Relaxed crystal structures

Cs4CaMg3F12 (R-3m), relaxed in r2SCAN:
{"group": "R-3m", "cell": {"a": 6.235, "c": 29.893}, "sites": [["Cs", "6c", 0, 0, 0.1313], ["Cs", "6c", 0, 0, 0.2835], ["Ca", "3a", 0, 0, 0], ["Mg", "3b", 0, 0, 0.5], ["Mg", "6c", 0, 0, 0.4091], ["F", "18h", 0.1383, 0.8617, 0.4565], ["F", "18h", 0.1573, 0.8427, 0.6246]]}

CsNaZrF6 (Cmc21), relaxed in r2SCAN:
{"group": "Cmc2_1", "cell": {"a": 6.491, "b": 12.359, "c": 8.55}, "sites": [["Cs", "4a", 0, 0.0889, 0.005], ["Zr", "4a", 0, 0.3665, 0.2414], ["Na", "4a", 0, 0.6436, 0.2457], ["F", "8b", 0.2106, 0.488, 0.2401], ["F", "8b", 0.2278, 0.2564, 0.249], ["F", "4a", 0, 0.3522, 0.0085], ["F", "4a", 0, 0.3703, 0.4778]]}

Cs2CaZr2F12 (R-3m), relaxed in r2SCAN:
{"group": "R-3m", "cell": {"a": 6.16, "c": 30.544}, "sites": [["Cs", "6c", 0, 0, 0.1379], ["Ca", "3a", 0, 0, 0], ["Zr", "6c", 0, 0, 0.4133], ["F", "18h", 0.1516, 0.8484, 0.4513], ["F", "18h", 0.1605, 0.8395, 0.6236]]}

Cs2ZrF6 (Pnnm), relaxed in r2SCAN:
{"group": "Pnnm", "cell": {"a": 4.924, "b": 11.314, "c": 6.38}, "sites": [["Cs", "4g", 0.7885, 0.3359, 0], ["Zr", "2a", 0, 0, 0], ["F", "4g", 0.2384, 0.1451, 0], ["F", "8h", 0.2172, 0.9215, 0.2297]]}

Cs2ZrF6 (P-3m1), relaxed in PBEsol:
{"group": "P-3m1", "cell": {"a": 6.354, "c": 4.992}, "sites": [["Cs", "2d", "1/3", "2/3", 0.6965], ["Zr", "1a", 0, 0, 0], ["F", "6i", 0.1528, 0.8472, 0.222]]}
